Relaxed crystal structures

Zr4PdZn (I422), relaxed in r2SCAN:
{"group": "I422", "cell": {"a": 6.774, "c": 5.245}, "sites": [["Zr", "8j", 0.1558, 0.6558, 0.25], ["Pd", "2a", 0, 0, 0], ["Zn", "2b", 0, 0, 0.5]]}

LiPdZn2 (Fm-3m), relaxed in r2SCAN:
{"group": "Fm-3m", "cell": {"a": 6.031}, "sites": [["Pd", "4a", 0, 0, 0], ["Li", "4b", 0.5, 0.5, 0.5], ["Zn", "8c", 0.25, 0.25, 0.25]]}

MgPdZn2 (F-43m), relaxed in r2SCAN:
{"group": "F-43m", "cell": {"a": 6.205}, "sites": [["Pd", "4a", 0, 0, 0], ["Zn", "4b", 0.5, 0.5, 0.5], ["Mg", "4c", 0.25, 0.25, 0.25], ["Zn", "4d", 0.75, 0.75, 0.75]]}

Mg2PdZn (Fm-3m), relaxed in r2SCAN:
{"group": "Fm-3m", "cell": {"a": 6.394}, "sites": [["Pd", "4a", 0, 0, 0], ["Zn", "4b", 0.5, 0.5, 0.5], ["Mg", "8c", 0.25, 0.25, 0.25]]}

PdCuZn2 (Fm-3m), relaxed in PBE:
{"group": "Fm-3m", "cell": {"a": 6.05}, "sites": [["Pd", "4a", 0, 0, 0], ["Cu", "4b", 0.5, 0.5, 0.5], ["Zn", "8c", 0.25, 0.25, 0.25]]}

PdCu3Zn4 (Im-3m), relaxed in r2SCAN:
{"group": "Im-3m", "cell": {"a": 5.913}, "sites": [["Pd", "2a", 0, 0, 0], ["Cu", "6b", 0, 0.5, 0.5], ["Zn", "8c", 0.25, 0.25, 0.25]]}

PdAu3Zn4 (Im-3m), relaxed in r2SCAN:
{"group": "Im-3m", "cell": {"a": 6.24}, "sites": [["Pd", "2a", 0, 0, 0], ["Au", "6b", 0, 0.5, 0.5], ["Zn", "8c", 0.25, 0.25, 0.25]]}

Li2PdZn (F-43m), relaxed in PBE:
{"group": "F-43m", "cell": {"a": 6.108}, "sites": [["Zn", "4a", 0, 0, 0], ["Li", "4b", 0.5, 0.5, 0.5], ["Pd", "4c", 0.25, 0.25, 0.25], ["Li", "4d", 0.75, 0.75, 0.75]]}
